Relaxed structures: Fm-3m SrO(100) on Fm-3m LiF(100)

5 cells of SrO(100) on 8 of LiF(100), with [031] along [001]; the film is strained by −2.6% and −2.6% in the plane and +1.6% along its normal. The learned potential PET-MAD placed the film on the substrate, for up to three pairs of terminations. DFT then relaxed up to 6 Å on each side of the interface, with the rest of the substrate held and the rest of the film rigid, and the same atoms of each slab alone.

The interface (72 F, 72 Li, 35 O and 35 Sr atoms), relaxed in r2SCAN+rVV10:
214
Lattice="5.6093 5.6093 0 -5.6093 5.6093 0 0 0 48" pbc="T T F"
F -1.398 1.402 6.781
F -4.202 4.207 6.781
F -1.398 4.207 6.781
F 1.407 4.207 6.781
F -4.202 7.011 6.781
F -1.398 7.011 6.781
F 1.407 7.011 6.781
F -1.398 9.816 6.781
Li -2.803 2.803 6.863
Li 0.002 2.803 6.863
Li -5.608 5.607 6.863
Li -2.803 5.607 6.863
Li 0.002 5.607 6.863
Li 2.806 5.607 6.863
Li -2.803 8.412 6.863
Li 0.002 8.412 6.863
Li -1.398 1.404 8.796
F -2.802 2.804 8.807
F 0.003 2.804 8.807
Li -4.203 4.209 8.796
Li -1.398 4.209 8.796
Li 1.407 4.209 8.796
F -5.607 5.609 8.807
F -2.802 5.609 8.807
F 0.003 5.609 8.807
F 2.807 5.609 8.807
Li -4.203 7.013 8.796
Li -1.398 7.013 8.796
Li 1.407 7.013 8.796
F -2.802 8.413 8.807
F 0.003 8.413 8.807
Li -1.398 9.818 8.796
Li 0 0 10.796
F -1.402 1.402 10.796
F 1.402 1.402 10.796
Li -2.805 2.805 10.796
Li 0 2.805 10.796
Li 2.805 2.805 10.796
F -4.207 4.207 10.796
F -1.402 4.207 10.796
F 1.402 4.207 10.796
F 4.207 4.207 10.796
Li -2.805 5.609 10.796
Li 0 5.609 10.796
Li 2.805 5.609 10.796
F -1.402 7.012 10.796
F 1.402 7.012 10.796
Li 0 8.414 10.796
F 0 0 12.779
Li -1.402 1.402 12.779
Li 1.402 1.402 12.779
F -2.805 2.805 12.779
F 0 2.805 12.779
F 2.805 2.805 12.779
Li -4.207 4.207 12.779
Li -1.402 4.207 12.779
Li 1.402 4.207 12.779
Li 4.207 4.207 12.779
F -2.805 5.609 12.779
F 0 5.609 12.779
F 2.805 5.609 12.779
Li -1.402 7.012 12.779
Li 1.402 7.012 12.779
F 0 8.414 12.779
Li 0 0 14.763
F -1.402 1.402 14.763
F 1.402 1.402 14.763
Li -2.805 2.805 14.763
Li 0 2.805 14.763
Li 2.805 2.805 14.763
F -4.207 4.207 14.763
F -1.402 4.207 14.763
F 1.402 4.207 14.763
F 4.207 4.207 14.763
Li -2.805 5.609 14.763
Li 0 5.609 14.763
Li 2.805 5.609 14.763
F -1.402 7.012 14.763
F 1.402 7.012 14.763
Li 0 8.414 14.763
F 0 0 16.746
Li -1.402 1.402 16.746
Li 1.402 1.402 16.746
F -2.805 2.805 16.746
F 0 2.805 16.746
F 2.805 2.805 16.746
Li -4.207 4.207 16.746
Li -1.402 4.207 16.746
Li 1.402 4.207 16.746
Li 4.207 4.207 16.746
F -2.805 5.609 16.746
F 0 5.609 16.746
F 2.805 5.609 16.746
Li -1.402 7.012 16.746
Li 1.402 7.012 16.746
F 0 8.414 16.746
F -1.397 1.399 18.742
F 1.393 1.404 18.736
Li -0.001 2.805 18.738
Li 2.795 2.819 18.737
F -1.393 4.207 18.736
F 1.397 4.211 18.742
Li -2.805 5.61 18.716
Li 0.013 5.618 18.737
Li 2.804 5.609 18.744
Li 5.594 5.6 18.737
F -1.401 7.021 18.737
F 1.406 7.017 18.742
Li -0.002 8.414 18.738
Li 2.812 8.4 18.736
F -1.406 9.811 18.741
F 1.401 9.808 18.736
F -2.805 5.611 20.647
Li 1.37 1.401 20.709
F -0.001 2.806 20.75
Li -1.373 4.211 20.71
F 2.804 5.61 20.726
Li -1.405 7.044 20.71
Li 1.404 9.786 20.708
F -0.025 11.191 20.75
F -2.776 2.781 20.75
F 2.776 2.83 20.751
Li 4.151 4.229 20.79
Li 1.423 4.261 20.785
F 0.024 5.639 20.752
Li 1.455 6.99 20.785
Li 4.184 6.959 20.783
F 0 8.414 20.75
Li -2.806 5.611 22.484
Li -0.002 2.806 22.678
Li 2.696 2.755 22.718
Li -2.699 2.853 22.716
F -4.137 4.196 22.677
F -1.391 4.279 22.68
Li -0.05 5.718 22.721
F -4.221 6.942 22.678
F -1.474 7.026 22.681
Li 0.003 8.417 22.678
Li 0.048 11.115 22.712
F -1.327 1.396 22.909
F 1.326 4.214 22.912
F 1.411 7.089 22.912
F -1.408 9.743 22.908
Li 2.808 5.607 23.474
O 2.811 5.604 25.443
Sr -0.545 1.142 25.582
Sr 0.559 4.457 25.584
Sr -2.798 5.603 25.572
Sr 1.664 7.857 25.584
Sr -1.65 8.96 25.582
O 1.714 2.252 25.677
O -1.699 3.345 25.678
O -0.539 6.701 25.677
O 0.553 10.114 25.678
O -0.568 1.114 28.159
Sr 1.693 2.235 28.184
Sr -1.679 3.363 28.184
O 0.582 4.484 28.159
O -2.797 5.604 28.159
Sr 2.812 5.604 28.166
Sr -0.557 6.723 28.184
O 1.692 7.833 28.159
O -1.678 8.983 28.159
Sr 0.57 10.094 28.184
Sr -0.554 1.116 30.787
O 1.69 2.238 30.787
O -1.675 3.36 30.787
Sr 0.568 4.482 30.787
Sr -2.797 5.604 30.787
O 2.812 5.604 30.787
O -0.554 6.726 30.787
Sr 1.69 7.847 30.787
Sr -1.675 8.969 30.787
O 0.568 10.091 30.787
O -0.554 1.116 33.402
Sr 1.69 2.238 33.402
Sr -1.675 3.36 33.402
O 0.568 4.482 33.402
O -2.797 5.604 33.402
Sr 2.812 5.604 33.402
Sr -0.554 6.726 33.402
O 1.69 7.847 33.402
O -1.675 8.969 33.402
Sr 0.568 10.091 33.402
Sr -0.554 1.116 36.017
O 1.69 2.238 36.017
O -1.675 3.36 36.017
Sr 0.568 4.482 36.017
Sr -2.797 5.604 36.017
O 2.812 5.604 36.017
O -0.554 6.726 36.017
Sr 1.69 7.847 36.017
Sr -1.675 8.969 36.017
O 0.568 10.091 36.017
O -0.553 1.117 38.625
Sr 1.69 2.24 38.632
Sr -1.675 3.362 38.632
O 0.569 4.483 38.625
O -2.797 5.605 38.625
Sr 2.812 5.605 38.632
Sr -0.554 6.727 38.632
O 1.691 7.848 38.625
O -1.675 8.97 38.625
Sr 0.568 10.093 38.632
O 1.691 2.234 41.142
O -1.674 3.356 41.142
O 2.813 5.6 41.142
O -0.552 6.722 41.142
O 0.57 10.087 41.142
Sr -0.553 1.116 41.23
Sr 0.569 4.482 41.23
Sr -2.797 5.604 41.23
Sr 1.691 7.847 41.23
Sr -1.675 8.969 41.23

The strained slab of Fm-3m SrO(100) alone (35 O and 35 Sr atoms), relaxed in r2SCAN+rVV10:
70
Lattice="5.6093 5.6093 0 -5.6093 5.6093 0 0 0 28.8" pbc="T T F"
Sr -0.553 1.116 6.599
Sr 0.569 4.481 6.597
Sr -2.797 5.603 6.596
Sr 1.691 7.847 6.598
Sr -1.675 8.969 6.596
O 1.691 2.237 6.663
O -1.675 3.359 6.664
O 2.813 5.603 6.664
O -0.553 6.724 6.663
O 0.569 10.09 6.664
O -0.553 1.117 9.156
Sr 1.691 2.238 9.184
Sr -1.675 3.361 9.183
O 0.569 4.482 9.156
O -2.797 5.604 9.156
Sr 2.812 5.604 9.184
Sr -0.553 6.726 9.182
O 1.691 7.847 9.155
O -1.675 8.969 9.156
Sr 0.569 10.091 9.183
Sr -0.553 1.117 11.787
O 1.691 2.239 11.787
O -1.675 3.361 11.787
Sr 0.569 4.483 11.787
Sr -2.797 5.605 11.787
O 2.813 5.605 11.787
O -0.553 6.727 11.787
Sr 1.691 7.849 11.787
Sr -1.675 8.97 11.787
O 0.569 10.092 11.787
O -0.553 1.117 14.402
Sr 1.691 2.239 14.402
Sr -1.675 3.361 14.402
O 0.569 4.483 14.402
O -2.797 5.605 14.402
Sr 2.813 5.605 14.402
Sr -0.553 6.727 14.402
O 1.691 7.849 14.402
O -1.675 8.97 14.402
Sr 0.569 10.092 14.402
Sr -0.553 1.117 17.017
O 1.691 2.239 17.017
O -1.675 3.361 17.017
Sr 0.569 4.483 17.017
Sr -2.797 5.605 17.017
O 2.813 5.605 17.017
O -0.553 6.727 17.017
Sr 1.691 7.849 17.017
Sr -1.675 8.97 17.017
O 0.569 10.092 17.017
O -0.552 1.119 19.625
Sr 1.691 2.241 19.632
Sr -1.675 3.363 19.632
O 0.569 4.484 19.625
O -2.796 5.606 19.625
Sr 2.813 5.606 19.632
Sr -0.553 6.728 19.632
O 1.691 7.85 19.625
O -1.674 8.972 19.625
Sr 0.569 10.094 19.632
O 1.692 2.236 22.142
O -1.673 3.357 22.142
O 2.814 5.601 22.142
O -0.551 6.723 22.142
O 0.57 10.088 22.142
Sr -0.552 1.117 22.23
Sr 0.57 4.483 22.23
Sr -2.796 5.605 22.23
Sr 1.692 7.848 22.23
Sr -1.674 8.97 22.23
